Relaxed point defects in TiMn3N4 (I4/mmm)

Each is one defect in a periodic cell, named by the atoms that it adds and removes. Nearby atoms may have rearranged, and its site needn't be the most stable one. Unless it was free, the lattice is the bulk crystal's, which may come from another functional.

One N vacancy (Mn30N39Ti10, net moment 0.2 μB), relaxed in r2SCAN:
79
Lattice="-8.3524 -4.2004 0 4.1762 -8.4008 0 4.1762 0 8.5738" pbc="T T T"
Mn -2.084 -10.504 0.041
N 0.001 -10.502 0.041
Ti -4.176 -8.39 0.036
N -2.09 -8.403 0.042
Ti -0.018 -8.387 0.049
Mn -6.269 -6.297 0.029
N -4.179 -6.294 0.024
Mn -2.088 -6.301 0.024
N 0.004 -6.308 0.041
Mn 2.094 -6.307 0.037
Ti -4.16 -4.213 0.034
N -2.085 -4.199 0.014
Ti 0.004 -4.216 0.034
N 2.088 -4.203 0.026
Mn -2.09 -2.096 0.038
N -4.177 -10.523 0.067
N 2.114 -8.4 0.099
N -6.288 -4.2 0.08
N 0.001 -2.079 0.062
Mn -4.178 -10.479 2.142
Mn 0.001 -10.503 2.129
N -4.175 -8.375 2.133
N -0.012 -8.397 2.128
Mn -4.175 -6.284 2.127
Mn -0.001 -6.314 2.134
N -4.163 -4.206 2.111
N -0.002 -4.226 2.126
Mn 0.004 -2.124 2.137
N -2.133 -10.539 2.221
Mn -2.113 -8.398 2.22
Mn 2.07 -8.403 2.224
N -2.088 -6.299 2.227
N 2.124 -6.343 2.222
Mn -6.243 -4.201 2.217
Mn -2.065 -4.203 2.214
Mn 2.089 -4.2 2.216
N -2.044 -2.066 2.221
N 2.055 -2.058 2.217
Ti -2.095 -10.513 4.308
N 0 -10.503 4.3
Ti 2.097 -10.495 4.308
N -2.099 -8.404 4.317
Mn -0.008 -8.408 4.314
N 2.122 -8.403 4.284
N 6.238 -8.4 4.278
N -4.178 -6.281 4.307
Ti -2.094 -6.297 4.326
N 0.003 -6.316 4.31
Ti 2.094 -6.313 4.314
N 4.175 -6.339 4.274
Mn -4.168 -4.194 4.312
N -2.083 -4.197 4.314
Mn 0.008 -4.208 4.323
N 2.091 -4.2 4.323
Mn 4.17 -4.192 4.324
N 0.002 -2.065 4.277
Ti 2.087 -2.086 4.312
Mn 4.177 -8.401 4.366
N -2.097 -10.494 6.405
N 2.095 -10.499 6.406
Mn -2.086 -8.407 6.414
Mn 2.094 -8.405 6.419
Mn 6.239 -8.4 6.415
N -2.082 -6.307 6.41
N 2.092 -6.296 6.401
Mn -2.069 -4.194 6.413
Mn 2.089 -4.198 6.413
N 2.082 -2.108 6.405
Mn 0.001 -10.476 6.511
N 0.009 -8.41 6.502
N 4.185 -8.405 6.526
Mn 0.003 -6.312 6.497
Mn 4.179 -6.291 6.513
N -4.185 -4.194 6.512
N -0.009 -4.188 6.501
N 4.18 -4.207 6.488
Mn 0 -2.103 6.511
Mn 4.172 -2.125 6.506
Ti -4.177 -4.199 8.471
